Relaxed structures from a DFT study of these cases:
- tetrakis(ethylmethylamido)hafnium adsorbed on a full inhibitor layer of bis(dimethylamino)dimethylsilane (bound by SiMe2(NMe2)2 + H* → SiC4H12N* + C2H7N; 1.7 per nm²) on amorphous HfO2 with 6.7 OH per nm²
- the reaction Hf(NEtMe)4 → HfC12H32N4(H)* (in which the surface's O-H bond parts, with what it took from the surface in brackets; Hf(NEtMe)4 = tetrakis(ethylmethylamido)hafnium) at a full inhibitor layer of bis(dimethylamino)dimethylsilane (bound by SiMe2(NMe2)2 + H* → SiC4H12N* + C2H7N; 1.7 per nm²) on amorphous HfO2 with 6.7 OH per nm²
- the reaction O-H* + Hf(NEtMe)4 → O-Hf(NEtMe)3* + HNEtMe (Hf(NEtMe)4 = tetrakis(ethylmethylamido)hafnium) at a full inhibitor layer of bis(dimethylamino)dimethylsilane (bound by SiMe2(NMe2)2 + H* → SiC4H12N* + C2H7N; 1.7 per nm²) on amorphous HfO2 with 6.7 OH per nm²
- the reaction O-[C4H12NSi]* + Hf(NEtMe)4 → O-Hf(NEtMe)3* + [C4H12NSi]NEtMe (Hf(NEtMe)4 = tetrakis(ethylmethylamido)hafnium) at a full inhibitor layer of bis(dimethylamino)dimethylsilane (bound by SiMe2(NMe2)2 + H* → SiC4H12N* + C2H7N; 1.7 per nm²) on amorphous HfO2 with 6.7 OH per nm²
- tetrakis(ethylmethylamido)hafnium adsorbed on a full inhibitor layer of bis(dimethylamino)dimethylsilane (bound by SiMe2(NMe2)2 + H* → SiC4H12N* + C2H7N; 1.7 per nm²), less one molecule per cell, on amorphous HfO2 with 6.7 OH per nm²
- the reaction O-H* + Hf(NEtMe)4 → O-Hf(NEtMe)3* + HNEtMe (Hf(NEtMe)4 = tetrakis(ethylmethylamido)hafnium) at a full inhibitor layer of bis(dimethylamino)dimethylsilane (bound by SiMe2(NMe2)2 + H* → SiC4H12N* + C2H7N; 1.7 per nm²), less one molecule per cell, on amorphous HfO2 with 6.7 OH per nm²
- the reaction Hf(NEtMe)4 → HfC12H32N4(H)* (in which the surface's O-H bond parts, with what it took from the surface in brackets; Hf(NEtMe)4 = tetrakis(ethylmethylamido)hafnium) at a full inhibitor layer of bis(dimethylamino)dimethylsilane (bound by SiMe2(NMe2)2 + H* → SiC4H12N* + C2H7N; 1.7 per nm²), less one molecule per cell, on amorphous HfO2 with 6.7 OH per nm²
- the reaction O-[C4H12NSi]* + Hf(NEtMe)4 → O-Hf(NEtMe)3* + [C4H12NSi]NEtMe (Hf(NEtMe)4 = tetrakis(ethylmethylamido)hafnium) at a full inhibitor layer of bis(dimethylamino)dimethylsilane (bound by SiMe2(NMe2)2 + H* → SiC4H12N* + C2H7N; 1.7 per nm²), less one molecule per cell, on amorphous HfO2 with 6.7 OH per nm²

They can include metastable forms and reference structures, such as a clean host or a free molecule. Learned potentials proposed many of the starting structures, and made any amorphous part.

A slab (C16H57Hf29N5O63Si), relaxed in r2SCAN+rVV10 with the first 49 atoms held:
171
Lattice="11.0452 0 0 -0.3012 10.8186 0 0 0 32.5" pbc="T T F"
H 3.936 6.808 6
O 4.147 7.473 6.655
H 0.503 1.544 7.021
H 2.618 3.776 7.005
O 1.034 0.885 7.479
O 1.971 3.436 7.627
H 6.892 8.544 7.691
O 1.544 9.102 7.869
O 9.528 8.735 8.066
Hf 3.057 7.979 8.209
H 4.377 10.627 8.22
O 2.018 6.307 8.3
O 4.565 9.685 8.312
O 6.901 8.257 8.61
Hf -0.088 9.996 8.559
O 10.165 4.413 8.75
Hf 2.333 1.742 8.914
O 4.261 1.958 8.916
Hf 1.026 4.792 8.981
H 6.879 6.044 8.958
O 9.872 0.572 9.287
O 6.962 5.309 9.578
O 7.571 2.533 9.751
Hf 8.725 8.243 9.782
O 1.72 0.124 9.932
Hf 5.617 9.168 10.042
O 1.548 3.061 10.13
Hf 8.717 4.309 10.109
O 3.958 7.954 10.117
Hf 5.618 2.347 10.356
O 9.403 6.454 10.389
O 10.53 9.066 10.431
O 5.564 0.263 10.567
Hf 8.797 1.012 10.78
O 7.66 9.826 10.836
O 0.983 5.385 10.872
O 5.046 4.194 10.951
O 6.887 7.56 10.973
O 9.74 2.813 11.216
Hf 6.206 5.764 11.69
O 1.466 8.172 11.661
Hf 0.733 10.249 11.7
Hf -0.152 6.857 11.828
Hf 0.517 3.438 11.92
O 7.726 4.499 11.956
O 4.279 2.079 12.061
O 6.846 1.814 12.203
Hf 3.387 7.977 12.179
O 5.192 9.052 12.168
O 9.961 0.172 12.267
O 0.993 1.489 12.351
O 4.186 6.134 12.35
Hf 5.154 0.305 12.634
O 10.288 5.045 12.6
O 2.782 10.194 12.563
Hf 7.38 8.702 12.74
Hf 4.038 3.956 12.825
O 9.402 8.102 12.792
O 2.067 4.01 13.136
O 6.751 6.898 13.476
O 6.705 10.471 13.469
Hf 7.474 3.16 13.588
O 5.815 4.334 13.606
O 0.44 9.904 13.733
O 0.372 6.887 13.932
Hf 10.784 1.073 13.986
O -0.062 3.16 14.228
O 2.988 8.109 14.248
O 8.86 1.754 14.288
O 4.483 0.053 14.543
Hf 10.23 5.156 14.583
Hf 10.133 8.611 14.739
O 3.904 2.794 14.767
O 8.285 4.712 14.842
O 7.936 8.777 14.844
Hf 2.256 10.093 14.753
O 6.535 1.894 15.023
H 5.758 4.92 15.009
Hf 7.882 0.164 15.129
O 1.557 1.21 15.075
Hf 1.897 3.332 15.131
O 3.211 5.235 15.108
Hf 7.416 6.698 15.375
Hf 1.897 6.814 15.379
O 9.612 10.539 15.41
O 9.456 6.854 15.638
O 0.744 5.048 15.831
Hf 4.835 1.484 15.947
O 5.839 5.368 15.92
O 0.976 8.639 15.895
O 6.535 0.019 16.725
O 3.109 10.801 16.688
H 10.652 2.769 16.892
Hf 4.088 4.757 16.905
O 2.616 3.37 17.047
O 6.705 7.678 17.011
H 6.091 9.917 17.002
H 0.041 1.065 17.123
O 2.867 6.526 17.236
H 2.825 0.103 17.446
O 5.179 2.929 17.449
H 6.015 7.222 17.507
C 10.779 1.976 17.639
H 8.477 4.022 17.747
H 9.448 9.72 17.887
H 5.973 3.162 17.977
H 7.624 5.557 17.951
H 10.481 7.43 17.955
H 9.814 1.807 18.121
H 1.626 2.61 18.073
H 2.994 6.992 18.062
H 0.135 9.734 18.1
H 0.205 4.379 18.364
C 8.061 4.714 18.488
H 3.545 9.137 18.499
N 0.751 2.378 18.643
C 10.236 9.469 18.612
O 4.775 5.502 18.696
H 1.872 8.634 18.755
C 10.233 7.967 18.873
H 4.432 0.655 19.06
H 8.886 5.108 19.101
C 0.393 3.711 19.213
H 9.245 7.629 19.19
C 2.728 9.114 19.232
N 7.036 4.063 19.3
H 8.12 2.278 19.527
H 2.417 4.394 19.495
H -0.086 7.706 19.649
N 2.368 10.465 19.634
H 6.951 7.309 19.73
H 7.971 10.279 19.732
H 10.505 3.608 19.774
N 10.075 10.296 19.816
Si 5.775 5.138 19.902
C 3.826 0.485 19.961
Hf 0.956 0.623 20.029
C 7.595 3.023 20.14
C 1.498 4.284 20.074
H 3.041 8.502 20.088
H 3.455 1.485 20.251
H 1.207 5.276 20.427
C 8.787 10.11 20.451
C 6.541 6.717 20.554
H 6.807 2.502 20.683
H 4.951 9.859 20.716
H 8.666 9.096 20.847
H 8.318 3.415 20.878
H 1.705 3.656 20.943
H 4.51 3.275 20.956
H 5.785 7.329 21.055
C 4.412 10.741 21.065
C 4.9 4.239 21.291
H 7.344 6.525 21.272
H 8.662 10.805 21.283
H 5.457 0.663 21.37
H 10.043 1.863 21.368
H 4.049 4.837 21.626
N 1.002 1.433 21.864
H 3.824 10.458 21.942
C 10.747 1.987 22.203
H 5.548 4.067 22.154
H 2.994 1.512 22.449
H 10.814 3.067 22.402
C 2.004 1.642 22.893
H 10.285 1.503 23.073
H 1.955 2.686 23.239
H 1.652 10.481 23.756
C 1.862 0.7 24.084
H 0.895 0.817 24.576
H 2.639 0.899 24.825

A slab (C4H25Hf28NO63Si), relaxed in r2SCAN+rVV10 with the first 49 atoms held:
122
Lattice="11.0452 0 0 -0.3012 10.8186 0 0 0 30" pbc="T T F"
H 3.936 6.808 6
O 4.147 7.473 6.655
H 0.503 1.544 7.021
H 2.618 3.776 7.005
O 1.034 0.885 7.479
O 1.971 3.436 7.627
H 6.892 8.544 7.691
O 1.544 9.102 7.87
O 9.528 8.735 8.066
Hf 3.057 7.979 8.209
H 4.377 10.627 8.22
O 2.018 6.307 8.3
O 4.565 9.685 8.312
O 6.901 8.257 8.61
Hf -0.088 9.996 8.559
O 10.165 4.413 8.75
Hf 2.333 1.742 8.914
O 4.261 1.958 8.916
Hf 1.026 4.792 8.981
H 6.879 6.044 8.958
O 9.872 0.572 9.287
O 6.962 5.309 9.578
O 7.571 2.533 9.751
Hf 8.725 8.243 9.782
O 1.72 0.124 9.932
Hf 5.617 9.168 10.042
O 1.548 3.061 10.13
Hf 8.717 4.309 10.109
O 3.958 7.954 10.117
Hf 5.618 2.347 10.356
O 9.403 6.454 10.389
O 10.53 9.066 10.431
O 5.564 0.263 10.567
Hf 8.797 1.012 10.78
O 7.66 9.826 10.836
O 0.983 5.385 10.872
O 5.046 4.194 10.951
O 6.887 7.56 10.973
O 9.74 2.813 11.216
Hf 6.206 5.764 11.69
O 1.466 8.172 11.661
Hf 0.733 10.249 11.7
Hf -0.152 6.857 11.828
Hf 0.517 3.438 11.92
O 7.726 4.499 11.956
O 4.279 2.079 12.061
O 6.846 1.814 12.203
Hf 3.387 7.977 12.179
O 5.192 9.052 12.168
O 9.959 0.164 12.263
O 0.983 1.479 12.341
O 4.173 6.113 12.33
O 2.795 10.179 12.548
Hf 5.153 0.299 12.636
O 10.295 5.039 12.596
Hf 7.386 8.698 12.742
Hf 4.03 3.996 12.781
O 9.41 8.092 12.795
O 2.084 3.894 13.154
O 6.739 6.889 13.464
O 6.695 10.46 13.485
Hf 7.486 3.129 13.604
O 5.786 4.261 13.604
O 0.453 9.905 13.73
O 0.397 6.869 13.919
Hf 10.79 1.062 13.989
O -0.07 3.155 14.223
O 3.019 8.111 14.244
O 8.864 1.729 14.264
O 4.441 0.135 14.53
Hf 10.231 5.154 14.581
O 8.286 4.704 14.809
Hf 10.164 8.599 14.755
O 7.942 8.764 14.838
Hf 2.256 10.088 14.76
H 5.795 4.898 14.897
O 3.207 5.206 15.018
Hf 7.911 0.134 15.137
O 1.569 1.225 15.072
O 6.567 1.873 15.082
Hf 1.863 3.323 15.145
O 3.896 2.857 15.206
Hf 7.434 6.704 15.37
Hf 1.933 6.802 15.373
O 9.628 10.521 15.395
O 9.471 6.841 15.622
O 0.75 5.045 15.824
O 5.875 5.338 15.823
O 0.998 8.62 15.864
Hf 4.925 1.357 16.078
O 3.115 10.704 16.708
O 6.253 10.734 16.718
Hf 4.204 4.663 16.788
O 6.69 7.629 16.986
H 6.149 9.815 17.024
O 2.369 3.576 17.229
O 2.966 6.448 17.178
H 2.502 10.794 17.443
H 6.092 7.118 17.549
O 5.046 2.818 17.552
H 1.692 4.161 17.59
H 7.572 4.61 17.588
H 8.209 2.987 17.807
H 3.15 6.945 17.978
H 5.73 2.994 18.282
C 7.931 3.905 18.339
O 5.022 5.454 18.483
H 8.831 4.315 18.815
N 6.868 3.625 19.305
H 7.595 6.794 19.502
H 7.641 1.739 19.802
Si 5.885 5.022 19.784
C 7.301 2.652 20.301
C 6.979 6.427 20.327
H 6.382 7.271 20.683
H 8.133 3.023 20.916
H 4.198 3.569 20.86
H 6.475 2.389 20.96
H 7.642 6.124 21.141
C 4.763 4.455 21.158
H 4.041 5.245 21.377
H 5.294 4.229 22.085

A slab (C16H57Hf29N5O63Si), relaxed in r2SCAN+rVV10 with the first 49 atoms held:
171
Lattice="11.0452 0 0 -0.3012 10.8186 0 0 0 32.5" pbc="T T F"
H 3.936 6.808 6
O 4.147 7.473 6.655
H 0.503 1.544 7.021
H 2.618 3.776 7.005
O 1.034 0.885 7.479
O 1.971 3.436 7.627
H 6.892 8.544 7.691
O 1.544 9.102 7.869
O 9.528 8.735 8.066
Hf 3.057 7.979 8.209
H 4.377 10.627 8.22
O 2.018 6.307 8.3
O 4.565 9.685 8.312
O 6.901 8.257 8.61
Hf -0.088 9.996 8.559
O 10.165 4.413 8.75
Hf 2.333 1.742 8.914
O 4.261 1.958 8.916
Hf 1.026 4.792 8.981
H 6.879 6.044 8.958
O 9.872 0.572 9.287
O 6.962 5.309 9.578
O 7.571 2.533 9.751
Hf 8.725 8.243 9.782
O 1.72 0.124 9.932
Hf 5.617 9.168 10.042
O 1.548 3.061 10.13
Hf 8.717 4.309 10.109
O 3.958 7.954 10.117
Hf 5.618 2.347 10.356
O 9.403 6.454 10.389
O 10.53 9.066 10.431
O 5.564 0.263 10.567
Hf 8.797 1.012 10.78
O 7.66 9.826 10.836
O 0.983 5.385 10.872
O 5.046 4.194 10.951
O 6.887 7.56 10.973
O 9.74 2.813 11.216
Hf 6.206 5.764 11.69
O 1.466 8.172 11.661
Hf 0.733 10.249 11.7
Hf -0.152 6.857 11.828
Hf 0.517 3.438 11.92
O 7.726 4.499 11.956
O 4.279 2.079 12.061
O 6.846 1.814 12.203
Hf 3.387 7.977 12.179
O 5.192 9.052 12.168
O 9.966 0.171 12.26
O 0.995 1.488 12.35
O 4.183 6.121 12.351
Hf 5.152 0.296 12.635
O 10.286 5.041 12.595
O 2.788 10.192 12.554
Hf 7.389 8.697 12.739
Hf 4.046 3.965 12.831
O 9.412 8.1 12.794
O 2.077 3.975 13.139
O 6.754 6.889 13.467
O 6.711 10.465 13.467
Hf 7.488 3.147 13.589
O 5.809 4.302 13.642
O 0.451 9.91 13.73
O 0.388 6.873 13.914
Hf 10.787 1.066 13.991
O -0.059 3.16 14.207
O 3.017 8.116 14.235
O 8.866 1.746 14.276
O 4.484 0.036 14.545
Hf 10.244 5.158 14.58
O 8.296 4.711 14.832
Hf 10.165 8.608 14.752
O 7.943 8.763 14.839
Hf 2.252 10.087 14.762
O 3.864 2.768 14.908
O 6.56 1.883 15.04
H 5.77 4.925 15
Hf 7.902 0.143 15.127
O 1.543 1.225 15.089
Hf 1.874 3.33 15.107
O 3.224 5.196 15.076
Hf 7.462 6.702 15.364
Hf 1.945 6.802 15.352
O 9.619 10.526 15.395
O 9.49 6.845 15.63
O 0.764 5.032 15.821
O 5.862 5.396 15.91
O 0.997 8.629 15.859
Hf 4.877 1.426 15.974
O 3.369 0.001 16.712
O 6.228 10.781 16.699
Hf 4.168 4.836 16.918
O 6.809 7.633 17.03
H 6.113 9.868 17.013
O 2.982 6.628 17.129
O 2.482 3.496 17.175
H 2.682 0.241 17.342
H 7.805 3.735 17.287
O 5.091 2.934 17.414
H 6.146 7.148 17.53
H 1.819 3.933 17.726
H 3.007 7.109 18.016
H 5.767 3.102 18.135
H 7.444 5.204 18.197
H 4.162 9.173 18.232
H 7.479 1.572 18.288
C 7.841 4.192 18.28
H 0.062 5.056 18.306
H 0.855 6.597 18.516
H 8.891 4.254 18.598
O 4.61 5.371 18.798
H 5.228 7.915 18.881
H 1.628 8.925 18.875
H 10.904 2.99 19.127
C 0.47 5.738 19.062
C 4.393 8.568 19.121
N 7.029 3.403 19.219
C 7.533 2.026 19.28
H 1.482 2.356 19.402
N 3.252 7.768 19.542
H 8.573 1.978 19.626
H 4.416 2.73 19.56
H 10.672 6.081 19.684
C 2.076 8.594 19.828
H 6.92 1.416 19.945
C 0.605 2.777 19.896
N 1.503 5.131 19.889
H 4.74 9.25 19.909
H 6.493 6.574 20.038
H 2.925 10.57 20.18
Hf 3.386 5.824 20.313
H 1.326 7.964 20.314
H 8.122 6.09 20.499
H 0.184 2.018 20.561
C 4.371 2.654 20.644
C 0.971 4.034 20.685
C 2.324 9.822 20.7
Si 6.648 4.17 20.751
C 7.063 5.978 20.75
H 3.326 2.526 20.928
H 4.901 1.746 20.966
H 1.37 10.287 20.959
H 0.084 4.384 21.243
N 4.93 3.877 21.267
H 1.705 3.754 21.45
H 8.831 3.492 21.584
H 2.836 9.552 21.626
H 6.93 6.39 21.753
C 7.822 3.399 22
H 5.125 7.569 22.008
H 7.654 2.338 22.194
N 3.332 6.52 22.292
H 0.969 7.997 22.586
C 4.913 3.74 22.758
C 4.391 7.363 22.793
H 1.555 5.608 22.877
H 7.818 3.922 22.958
H 3.346 2.268 23.103
H 5.673 3.014 23.066
H 2.776 3.947 23.104
H 4.035 8.345 23.137
H 5.196 4.71 23.173
C 2.248 6.373 23.245
C 3.6 3.294 23.373
C 1.429 7.638 23.508
H 4.935 6.912 23.645
H 2.037 8.444 23.921
H 2.632 5.999 24.212
H 0.634 7.426 24.228
H 3.701 3.328 24.459

A slab (C9H37Hf29N3O63), relaxed in r2SCAN+rVV10 with the first 49 atoms held:
141
Lattice="11.0452 0 0 -0.3012 10.8186 0 0 0 32.5" pbc="T T F"
H 3.936 6.808 6
O 4.147 7.473 6.655
H 0.503 1.544 7.021
H 2.618 3.776 7.005
O 1.034 0.885 7.479
O 1.971 3.436 7.627
H 6.892 8.544 7.691
O 1.544 9.102 7.869
O 9.528 8.735 8.066
Hf 3.057 7.979 8.209
H 4.377 10.627 8.22
O 2.018 6.307 8.3
O 4.565 9.685 8.312
O 6.901 8.257 8.61
Hf -0.088 9.996 8.559
O 10.165 4.413 8.75
Hf 2.333 1.742 8.914
O 4.261 1.958 8.916
Hf 1.026 4.792 8.981
H 6.879 6.044 8.958
O 9.872 0.572 9.287
O 6.962 5.309 9.578
O 7.571 2.533 9.751
Hf 8.725 8.243 9.782
O 1.72 0.124 9.932
Hf 5.617 9.168 10.042
O 1.548 3.061 10.13
Hf 8.717 4.309 10.109
O 3.958 7.954 10.117
Hf 5.618 2.347 10.356
O 9.403 6.454 10.389
O 10.53 9.066 10.431
O 5.564 0.263 10.567
Hf 8.797 1.012 10.78
O 7.66 9.826 10.836
O 0.983 5.385 10.872
O 5.046 4.194 10.951
O 6.887 7.56 10.973
O 9.74 2.813 11.216
Hf 6.206 5.764 11.69
O 1.466 8.172 11.661
Hf 0.733 10.249 11.7
Hf -0.152 6.857 11.828
Hf 0.517 3.438 11.92
O 7.726 4.499 11.956
O 4.279 2.079 12.061
O 6.846 1.814 12.203
Hf 3.387 7.977 12.179
O 5.192 9.052 12.168
O 9.962 0.184 12.251
O 0.997 1.498 12.345
O 4.174 6.109 12.347
O 2.79 10.176 12.53
Hf 5.158 0.293 12.633
O 10.3 5.039 12.588
Hf 4.032 3.976 12.748
Hf 7.38 8.692 12.741
O 9.39 8.097 12.768
O 2.106 3.964 13.236
O 6.733 6.874 13.473
O 6.699 10.463 13.468
Hf 7.468 3.124 13.616
O 5.748 4.243 13.638
O 0.424 9.923 13.703
O 0.356 6.891 13.929
Hf 10.777 1.076 13.987
O -0.069 3.157 14.22
O 2.965 8.105 14.242
O 8.848 1.739 14.262
O 4.428 0.079 14.517
Hf 10.222 5.154 14.572
Hf 10.135 8.608 14.739
Hf 2.209 10.067 14.746
O 8.285 4.694 14.777
O 7.93 8.767 14.826
H 5.881 4.823 15.014
Hf 7.903 0.128 15.131
O 1.541 1.226 15.087
O 6.536 1.839 15.074
Hf 1.846 3.305 15.222
O 3.89 2.801 15.275
O 3.247 5.313 15.346
Hf 7.414 6.698 15.377
Hf 1.88 6.806 15.416
O 9.611 10.534 15.38
O 9.44 6.843 15.626
O 0.745 5.036 15.8
O 0.91 8.704 15.82
O 5.994 5.228 15.944
Hf 4.916 1.233 16.069
O 3.078 10.638 16.697
O 6.222 10.641 16.675
Hf 4.307 4.45 16.823
O 6.526 7.714 16.869
H 6.142 9.694 16.922
O 2.39 3.498 17.263
O 2.268 7.143 17.406
H 5.904 7.243 17.436
H 2.505 10.704 17.468
O 5.143 2.629 17.647
H 1.953 8.043 17.569
H 1.855 4.025 17.903
H -0.015 6.384 18.146
H 10.454 4.733 18.227
O 4.293 5.573 18.367
H 5.595 2.613 18.492
C -0.144 5.54 18.822
H 0.175 8.593 18.922
H 1.138 2.336 19.184
H 4.284 9.673 19.153
H 10.503 2.849 19.393
N 1.127 5.15 19.425
Hf 2.825 6.384 19.452
H 1.929 10.276 19.452
H 10.167 5.825 19.59
C 0.425 2.762 19.892
H 4.859 8.158 19.868
N 2.763 8.403 19.933
C 0.354 8.899 19.956
C 4.105 8.951 19.969
C 1.768 9.42 20.143
H 10.665 9.668 20.202
C 0.92 4.103 20.434
H 5.183 4.444 20.418
H 0.17 8.036 20.602
H 0.305 2.057 20.718
H 4.32 9.464 20.919
H 1.866 3.944 20.954
H 0.198 4.461 21.187
N 3.682 5.664 21.174
H 1.87 9.861 21.151
C 4.766 4.736 21.384
H 4.429 3.825 21.907
H 5.587 5.159 21.98
H 2.09 6.58 22.162
C 3.031 6.068 22.41
H 4.112 7.907 22.744
H 2.742 5.175 22.99
C 3.862 6.997 23.292
H 4.792 6.521 23.607
H 3.309 7.274 24.192

A molecule (C7H20N2Si), relaxed in r2SCAN+rVV10:
30
C7H20N2Si
Si 0.022 0.917 0.093
C 0.731 1.882 1.531
H 1.317 1.247 2.2
H 1.399 2.655 1.144
H -0.034 2.384 2.128
C -1.035 2.066 -0.939
H -0.489 2.943 -1.292
H -1.867 2.425 -0.327
H -1.464 1.565 -1.81
C 2.192 -0.692 -0.409
N 1.235 0.258 -0.938
C 1.648 0.812 -2.207
H 1.837 -1.099 0.538
H 3.179 -0.235 -0.241
H 2.335 -1.532 -1.102
H 0.893 1.493 -2.597
H 1.794 0.015 -2.947
H 2.598 1.363 -2.133
C -1.094 -2.833 0.138
C -1.446 -1.384 -0.18
N -0.856 -0.421 0.74
C -1.443 -0.445 2.063
H -0.011 -2.97 0.133
H -1.471 -3.137 1.115
H -1.529 -3.502 -0.606
H -2.542 -1.27 -0.192
H -1.092 -1.151 -1.189
H -0.998 0.325 2.692
H -2.53 -0.272 2.034
H -1.279 -1.405 2.563
